Relaxed structures: amorphous Ta56Bi27La12Ge5 oxide

A learned potential made each cell by melting and quenching, and DFT then relaxed it at 0 K.

A cell of the glass, with its volume free (Bi8Ge2La4O67Ta18), relaxed in r2SCAN+rVV10:
99
Lattice="11.3936 0 0 0 11.3936 0 0 0 11.3936" pbc="T T T"
O 2.205 1.469 0.14
Ta 10.129 1.829 0.423
O 4.593 7.991 0.435
O 0.084 5.871 0.665
O 11.048 8.739 0.826
O 4.545 10.948 0.878
Ta 9.75 10.189 1.024
O 9.299 3.525 1.124
O 8.753 5.956 1.096
La 6.971 7.699 1.446
O 2.016 7.8 1.442
O 9.099 0.621 1.487
O 2.176 3.9 1.505
O 0.086 1.981 1.867
Ta 1.981 2.155 1.929
Bi 5.619 1.046 2.017
O 5.015 5.859 2.112
O 8.468 9.296 2.082
Ta 3.686 7.217 2.35
O 6.787 3.701 2.454
Ta 8.39 4.667 2.486
Ta 0.575 8.533 2.643
O 3.623 1.356 2.691
O 10.89 10.151 2.883
O 4.844 8.439 3.111
O 6.228 10.742 3.099
O 7.416 6.114 3.345
O 2.639 6.387 3.541
O 11.23 7.132 3.513
O 1.97 9.344 3.632
La 0.822 4.893 3.706
O 9.714 4.435 3.784
Ta 5.602 4.797 3.799
O 1.799 2.337 3.923
O 4.103 3.734 3.97
Bi 8.386 10.616 4.207
O 5.475 1.585 4.346
Bi 1.125 11.071 4.617
Bi 5.212 9.867 4.723
Ta 3.536 2.033 4.837
O 7.21 8.877 4.759
O 5.328 6.139 5.041
O 3.251 0.132 5.088
O 6.788 3.87 5.094
O 8.58 1.946 5.262
O 2.234 4.788 5.496
O 11.363 3.332 5.678
Ta 6.763 1.862 5.81
La 7.328 6.844 5.769
O 9.691 10.015 5.813
O 6.848 11.357 5.805
Bi 9.357 3.844 5.958
O 0.851 9.643 6.244
O 2.976 7.372 6.329
O 0.065 6.114 6.423
O 2.413 2.266 6.459
O 4.903 2.532 6.551
O 0.101 0.729 6.714
Ta 2.079 5.824 6.933
Ta 0.757 2.535 7.274
Ta 10.695 10.466 7.309
Bi 2.533 9.051 7.545
O 8.903 6.205 7.684
O 7.284 2.095 7.763
O 10.063 2.776 7.888
O 6.558 4.784 7.917
O 3.672 5.109 7.893
O 6.745 7.583 7.905
Ta 4.969 3.786 8.006
Ta 10.665 6.891 7.959
O 1.209 4.261 8.13
O 10.126 8.681 8.124
O 9.29 0.055 8.24
O 1.259 7.405 8.292
Ge 8.828 1.733 8.58
O 0.709 10.364 8.827
O 1.23 1.694 9.047
Ta 7.303 6.173 9.14
Bi 7.673 9.443 9.099
O 3.77 8.318 9.44
O 3.39 11.262 9.529
O 4.425 3.057 9.567
O 10.775 6.119 9.675
O 8.503 4.956 10.017
O 5.601 5.898 10.105
O 5.918 9.995 10.114
Ta 1.514 0.065 10.176
O 8.866 1.796 10.32
La 2.177 3.684 10.297
Ge 4.239 6.923 10.406
O 7.672 7.627 10.38
O 2.808 5.993 10.749
O 11.086 3.383 10.814
Ta 4.156 10.004 10.755
O 8.881 9.979 10.837
Bi 1.051 7.539 10.88
O 11.16 0.232 11.249
Ta 10.058 4.983 11.196
O 2.127 9.896 11.176

A cell of the glass, with its volume free (Bi9GeLa4O69Ta19), relaxed in r2SCAN+rVV10:
102
Lattice="11.3417 0 0 0 11.3417 0 0 0 11.3417" pbc="T T T"
O 0.574 5.208 0.397
O 9.233 5.785 0.437
Ta 6.599 2.256 0.538
Ge 4.362 9.263 0.459
O 6.129 5.402 0.557
O 3.675 10.96 0.626
O 9.219 8.826 0.77
O 0.302 9.726 0.806
O 6.458 0.399 0.915
Bi 1.136 0.819 1.123
O 1.231 2.977 1.191
O 8.034 3.139 1.2
O 3.549 7.704 1.275
O 10.258 1.235 1.625
La 10.214 3.913 1.729
O 5.061 2.229 1.992
O 7.012 7.461 2.007
Ta 4.691 0.315 2.129
O 5.175 9.648 2.064
Ta 10.381 9.403 2.226
Ta 6.111 5.795 2.389
O 4.29 5.192 2.646
O 3.065 0.745 3.064
O 8.916 10.396 3.089
Ta 3.403 7.385 3.151
O 10.82 7.934 3.167
O 7.378 4.787 3.292
O 0.076 10.818 3.291
Ta 9.629 0.93 3.382
Bi 3.544 3.282 3.451
O 5.785 0.128 3.716
O 7.949 1.705 3.736
O 10.028 5.333 3.736
O 1.995 6.303 3.697
O 2.915 9.059 3.667
O 10.741 2.536 3.799
O 5.176 7.14 3.85
La 6.817 9.289 3.761
O 5.438 3.043 4.547
O 7.55 7.096 4.73
Bi 1.81 10.709 4.68
Ta 8.529 5.175 4.907
Bi 0.166 6.703 4.855
Ta 6.485 1.353 5.093
O 10.014 0.745 5.32
O 1.166 8.724 5.64
O 3.399 3.812 5.701
O 7.56 11.28 5.707
Ta 11.053 2.686 5.76
O 9.09 3.59 5.793
O 5.597 8.847 5.827
O 4.752 0.721 5.88
O 1.26 1.636 5.882
O 0.512 4.404 5.964
O 6.792 5.007 5.958
Ta 6.104 7.087 6
O 9.406 6.291 6.214
Ta 5.182 3.995 6.392
O 4.621 5.982 6.511
O 8.888 9.081 6.478
Ta 9.329 10.904 6.701
O 6.505 2.489 6.767
O 11.129 10.483 7.105
O 2.787 10.194 7.266
Bi 2.128 4.862 7.42
O 10.531 2.179 7.54
Ta 4.284 11.34 7.527
O 7.109 7.304 7.629
O 11.029 7.701 7.638
Ta 1.169 8.889 7.571
Ta 9.069 7.531 7.701
O 8.549 0.37 8.177
O 4.408 3.964 8.183
O 2.387 7.614 8.24
Bi 1.162 1.083 8.293
La 8.486 3.043 8.42
O 3.455 1.274 8.478
O 1.56 3.181 8.592
O 5.651 10.642 8.575
O 9.205 5.935 8.885
Bi 4.698 8.315 8.853
O 6.794 4.542 9.233
O 0.824 5.397 9.281
O 9.081 8.723 9.294
O 0.724 9.748 9.333
Ta 5.087 4.593 9.899
O 4.528 6.429 9.87
Bi 7.567 10.967 10.026
O 7.423 1.773 10.168
O 10.473 3.688 10.328
Ta 10.459 5.676 10.3
O 3.318 8.964 10.345
O 1.123 1.609 10.456
Ta 10.587 9.418 10.464
O 9.761 11.069 10.528
Ta 1.263 3.625 10.591
O 2.971 4.45 10.595
O 11.136 7.477 10.592
La 2.172 6.846 10.707
O 5.83 8.828 10.822
O 5.147 3.01 10.913
Bi 7.631 7.276 11.309

A cell of the glass, with its volume free (Bi9Ge2La4O66Ta17), relaxed in r2SCAN+rVV10:
98
Lattice="11.3345 0 0 0 11.3345 0 0 0 11.3345" pbc="T T T"
O 9.262 2.487 0.147
Ta 9.634 4.33 0.345
O 1.812 9.243 0.696
La 2.582 4.227 0.797
O 7.215 0.485 0.916
O 4.488 10.302 0.912
O 3.972 6.077 1.119
O 10.39 8.441 1.078
La 9.865 0.262 1.217
Ta 0.747 7.707 1.197
O 7.183 8.858 1.242
O 4.72 2.727 1.282
O 0.367 2.033 1.477
Ta 6.241 10.38 1.57
O 1.021 5.868 2.002
O 9.169 4.739 2.071
O 6.714 6.219 2.315
Bi 2.931 9.828 2.451
Ta 4.85 6.433 2.697
O 0.518 11.102 2.824
O 3.138 0.78 2.863
O 2.529 3.217 2.936
O 4.744 8.342 2.916
Ta 1.342 1.567 2.966
O 1.427 8.141 2.952
Ta 4.482 2.683 3.197
O 6.282 1.894 3.45
O 5.147 4.41 3.384
O 6.435 10.627 3.422
O 9.041 0.631 3.504
Bi 7.609 4.933 3.697
O 3.156 6.039 3.798
O 10.629 6.847 3.763
Ta 1.147 6.306 3.935
O 9.001 9.315 4.213
Ta 7.44 0.877 4.601
O 0.492 1.766 4.651
O 5.374 6.56 4.749
Ge 9.517 7.727 4.712
O 8.06 6.757 4.806
Bi 10.623 10.924 4.816
O 0.774 4.793 4.936
La 6.486 8.663 4.883
O 3.981 2.081 5.024
Bi 3.924 0.027 5.313
O 1.89 7.352 5.451
O 7.508 2.412 5.735
Ta 3.656 6.702 5.686
O 6.317 11.17 5.81
O 1.85 10.771 5.898
O 8.974 0.442 6.043
O 10.187 8.06 6.29
O 10.141 3.148 6.408
Bi 0.955 3.216 6.371
O 4.549 8.126 6.584
O 3.395 5.247 6.806
Ta 8.881 2.07 7.186
O 6.991 8.726 7.236
O 3.881 0.137 7.455
O 5.967 5.649 7.637
O 11.196 10.358 7.841
Ta 1.746 10.593 7.786
O 8.822 5.982 7.946
Ge 9.913 7.377 7.855
Bi 6.15 10.881 8.108
O 1.616 1.281 8.212
O 3.777 3.01 8.166
O 2.233 8.852 8.242
O 7.872 3.3 8.342
O 0.151 6.757 8.298
Ta 5.787 7.663 8.276
O 10.224 1.38 8.435
O 8.123 0.372 8.559
O 0.326 4.005 8.561
Ta 4.094 4.861 8.624
Ta 7.385 5.086 8.885
O 9.473 8.69 8.939
O 4.125 6.834 8.986
Ta 9.76 10.768 9.131
Ta 3.5 1.385 9.178
O 5.331 9.164 9.367
O 6.99 6.945 9.594
O 2.732 10.909 9.627
O 5.324 1.137 9.684
O 5.587 4.343 9.737
O 2.527 4.917 9.706
Ta 0.545 5.547 9.682
Bi 0.406 2.096 9.925
Bi 3.212 8.744 10.162
O 10.131 5.966 10.539
O 11.002 11.311 10.457
O 2.679 2.24 10.618
O 7.948 4.633 10.743
O 8.78 10.202 10.736
O 1.388 6.937 10.866
Bi 8.615 8.06 11.108
La 6.558 2.492 11.164
O 0.253 4.205 11.238

A cell of the glass, with its volume free (Bi9GeLa4O69Ta19), relaxed in r2SCAN+rVV10:
102
Lattice="11.5159 0 0 0 11.5159 0 0 0 11.5159" pbc="T T T"
O 9.824 6.048 0.291
O 4.637 10.704 0.273
O 5.372 7.158 0.442
O 10.897 0.555 0.543
O 3.122 4.816 0.508
Ta 1.373 1.486 0.551
O 3.139 2.053 0.642
O 5.674 3.408 0.97
O 1.971 11.188 1.113
O 8.239 4.082 1.24
O 6.714 9.583 1.371
O 11.124 4.364 1.624
La 3.137 6.803 1.62
O 6.213 0.862 1.777
Ta 7.227 2.568 1.845
Bi 10.376 8.446 1.845
O 3.386 9.114 1.836
O 7.922 6.49 2.128
O 8.96 1.658 2.222
O 1.022 8.188 2.163
O 0.652 1.841 2.274
Ta 9.537 5.287 2.314
Ta 1.788 9.925 2.501
Ta 10.517 0.74 2.619
O 11.337 10.42 2.596
Bi 5.29 10.193 2.786
O 10.441 6.723 3.095
O 5.557 8.024 3.318
O 8.652 8.72 3.34
O 6.816 2.972 3.63
Ta 7.181 7.282 3.731
O 2.426 6.178 3.775
O 9.174 4.326 3.881
O 9.426 11.202 3.942
O 2.518 10.638 4.059
O 11.018 1.568 4.339
O 6.758 5.607 4.402
O 6.731 10.338 4.539
Bi 4.477 3.098 4.592
Bi 0.934 3.297 4.598
O 2.46 1.809 4.716
Ta 8.734 9.81 4.958
Ta 7.737 3.98 5.222
O 4.812 0.991 5.254
Ta 2.645 6.336 5.604
O 7.856 7.898 5.564
O 2.834 4.345 5.712
O 4.267 7.086 5.678
Ta 2.847 0.196 5.788
O 8.65 2.509 5.919
O 10.371 9.365 5.897
O 1.369 7.848 5.98
O 5.98 3.571 6.067
Ta 6.024 11.17 6.209
Bi 10.261 1.246 6.315
O 4.172 10.39 6.29
O 8.151 11.12 6.314
O 8.427 5.262 6.444
O 1.272 10.773 6.374
O 0.232 2.832 6.558
Ta 0.417 9.164 7.049
O 6.286 9.611 7.322
O 2.867 1.171 7.436
Ta 7.916 6.824 7.41
O 6.3 0.798 7.681
Bi 4.596 8.3 7.652
O 2.585 6.2 7.826
O 6.158 6.763 7.869
O 8.796 8.423 8.06
O 11.396 7.602 8.249
Bi 5.513 2.812 8.293
O 1.985 8.911 8.454
O 11.057 10.392 8.465
Bi 1.494 2.287 8.643
La 8.17 10.603 8.6
O 7.541 3.104 8.889
O 8.602 6.045 9.045
Ta 1.584 7.049 9.113
O 9.66 1.025 9.325
O 3.119 3.245 9.526
O 4.797 8.923 9.818
Bi 9.754 7.709 9.924
Ge 8.619 2.288 9.966
O 0.437 5.689 10.032
O 5.368 4.481 10.055
O 1.301 0.564 10.2
O 5.078 1.679 10.283
O 9.649 3.641 10.412
O 6.769 10.683 10.378
Ta 10.948 10.955 10.362
O 7.557 7.907 10.614
La 2.751 9.915 10.575
O 9.365 10.024 10.625
O 2.443 7.498 10.715
O 0.409 9.525 10.997
O 0.721 3.035 11.09
La 7.134 5.522 11.106
Ta 4.119 3.543 11.181
Ta 11.042 4.552 11.232
O 7.682 1.687 11.348
Ta 6.058 8.767 11.28
Ta 5.945 0.477 11.398

A cell of the glass, with its volume free (Bi9Ge2La3O67Ta18), relaxed in r2SCAN+rVV10:
99
Lattice="11.1646 0 0 0 11.1646 0 0 0 11.1646" pbc="T T T"
O 5.559 6.57 0.314
O 0.443 5.065 0.518
Bi 8.363 9.941 0.607
Bi 4.7 10.752 0.647
O 7.323 0.954 0.659
O 1.044 2.276 0.683
O 3.589 1.646 0.783
O 2.031 6.974 0.751
O 8.133 7.654 0.779
Ge 10.654 1.69 1.114
O 4.857 4.283 1.147
Ta 3.904 6.182 1.4
O 6.336 9.489 1.463
O 9.593 2.929 1.69
O 1.027 9.381 1.784
O 2.497 4.668 1.971
O 10.569 7.017 2.002
Ta 3.55 2.938 2.126
O 4.253 7.899 2.054
O 8.172 5.338 2.342
Ta 0.847 5.837 2.352
O 10.875 0.576 2.469
La 7.384 3.103 2.46
Ta 8.687 7.065 2.576
O 9.271 9.33 2.743
Ge 10.881 10.039 2.783
O 4.231 10.482 2.776
O 5.16 2.401 2.942
Ta 5.652 8.912 3.222
O 4.408 5.64 3.291
O 2.035 6.898 3.424
O 7.048 7.677 3.422
O 2.51 2.248 3.5
O 0.041 4.904 3.727
Bi 2.544 9.226 3.978
O 0.327 9.714 4.39
O 6.346 10.21 4.374
O 9.347 6.969 4.463
O 7.188 1.824 4.595
O 4.457 8.066 4.614
Bi 5.169 0.9 4.692
La 0.698 2.857 4.783
Ta 3.457 6.227 4.825
O 9.09 3.69 4.94
O 10.167 1.038 4.956
O 2.437 4.666 5.264
Ta 9.591 5.434 5.654
O 3.325 10.523 5.707
Ta 8.734 1.773 5.755
La 9.619 9.238 5.752
O 2.204 7.574 5.897
O 4.587 5.799 6.281
O 8.254 0.047 6.607
O 4.687 2.569 6.61
O 10.706 7.209 6.639
O 10.919 4.567 6.704
O 8.109 5.662 6.673
Bi 6.348 7.083 6.78
O 5.769 0.213 6.951
O 1.352 2.719 7.059
O 9.498 2.522 7.298
Bi 3.054 4.103 7.302
O 7.979 8.727 7.328
Ta 3.868 10.109 7.439
Ta 1.165 7.654 7.504
O 5.454 9.124 7.756
O 11.05 9.602 7.805
Ta 7.174 10.3 8.01
O 1.876 6 8.08
O 2.507 9.034 8.06
Ta 5.329 1.768 8.189
Ta 10.957 3.362 8.285
O 3.781 0.415 8.585
O 6.955 2.667 8.624
O 5.822 6.771 8.807
O 0.168 1.357 8.865
O 8.754 11.132 9.074
O 10.764 5.106 9.254
Ta 10.705 10.736 9.301
O 6.387 0.45 9.428
O 4.276 2.818 9.395
O 1.56 3.754 9.4
O 1 7.556 9.682
O 9.508 2.963 9.772
O 8.062 6.029 9.795
O 7.201 9.148 9.835
Bi 2.167 1.684 10.085
Ta 7.94 1.709 10.189
Bi 5.512 4.471 10.225
Ta 1.475 5.646 10.152
O 1.289 10.665 10.231
Ta 6.893 7.324 10.326
O 3.346 5.445 10.525
O 10.518 9.33 10.672
O 9.794 0.768 11.03
Bi 9.385 4.746 11.014
O 7.326 3.359 11.13
Ta 1.399 8.893 11.121
O 3.207 9.304 11.103

A cell of the glass, with its volume free (Bi8Ge2La4O67Ta18), relaxed in r2SCAN+rVV10:
99
Lattice="11.0106 0 0 0 11.0106 0 0 0 11.0106" pbc="T T T"
O 9.543 6.343 0.041
O 1.557 6.139 0.098
O 7.71 1.694 0.313
O 5.885 5.646 0.31
O 1.631 0.876 0.571
O 0.546 8.515 0.56
O 3.383 9.123 0.61
Ta 5.055 9.881 0.683
Bi 5.301 2.835 1.135
O 2.23 3.651 1.12
O 5.912 8.176 1.192
O 8.634 8.976 1.176
Ge 0.88 2.327 1.259
O 9.295 3.937 1.454
O 10.324 1.452 1.58
Ta 8.531 2.069 2.049
Ta 5.602 6.329 2.026
O 4.415 4.658 2.085
O 7.587 6.551 2.15
Bi 2.169 8.24 2.146
O 5.384 10.838 2.314
O 3.814 1.978 2.528
O 6.946 3.141 2.506
Ge 8.344 8.106 2.65
O 7.938 0.38 2.716
O 4.202 7.407 2.866
O 1.203 2.594 3.034
Ta 2.851 3.839 3.109
O 2.098 5.566 3.051
O 2.503 10.283 3.075
O 10.187 9.919 3.617
La 8.616 4.912 3.723
O 9.556 7.349 3.651
Ta 3.722 0.463 3.792
O 7.154 8.843 3.757
O 9.276 2.554 3.865
O 6.053 5.744 4.019
Ta 6.708 10.736 3.953
O 4.381 3.605 4.321
Bi 0.033 1.341 4.483
O 10.795 5.068 4.621
O 1.145 7.832 4.625
O 4.793 10.02 4.59
O 5.637 1.241 4.67
Ta 1.429 5.846 4.909
Ta 10.48 8.718 4.915
Bi 4.978 7.863 4.964
O 2.646 1.232 5.116
O 2.165 3.968 5.086
O 3.531 6.269 5.407
O 7.669 0.05 5.519
Ta 5.239 4.671 5.535
O 6.575 3.454 6.018
O 8.587 5.411 6.018
O 9.094 8.115 6.185
O 0.564 2.398 6.278
O 10.879 10.086 6.26
Ta 6.242 1.536 6.62
Ta 2.619 2.702 6.784
O 1.062 6.01 6.751
O 6.04 6.163 6.78
O 4.409 1.909 6.87
O 4.069 8.659 6.922
O 4.034 4.323 7.047
Ta 7.857 6.829 7.005
La 10.474 4.254 7.138
O 8.149 1.603 7.395
Bi 8.606 10.317 7.477
Bi 1.761 9.992 7.591
O 6.099 10.87 7.575
O 7.058 8.538 7.744
La 3.088 6.584 7.818
O 2.271 1.179 7.982
O 1.765 3.798 8.172
Ta 5.226 9.219 8.39
O 8.258 6.1 8.631
O 6.261 2.502 8.672
O 1.286 7.902 8.762
O 9.558 3.146 9.041
O 3.659 10.207 9.02
La 5.82 4.905 9.122
O 5.048 7.475 9.092
Ta 7.996 2.081 9.368
O 0.077 5.286 9.386
O 8.84 0.311 9.495
O 1.024 10.666 9.48
O 9.714 8.599 9.649
O 3.537 5.16 9.713
Ta 2.742 0.792 9.988
O 2.97 2.624 10.026
O 6.2 9.747 10.139
Ta 1.91 4.382 10.177
Ta 0.224 7.251 10.183
O 7.724 3.996 10.287
Bi 7.717 7.825 10.544
Ta 9.552 4.463 10.658
O 0.211 3.306 10.888
Bi 10.378 10.375 10.946
O 4.397 0.624 10.999
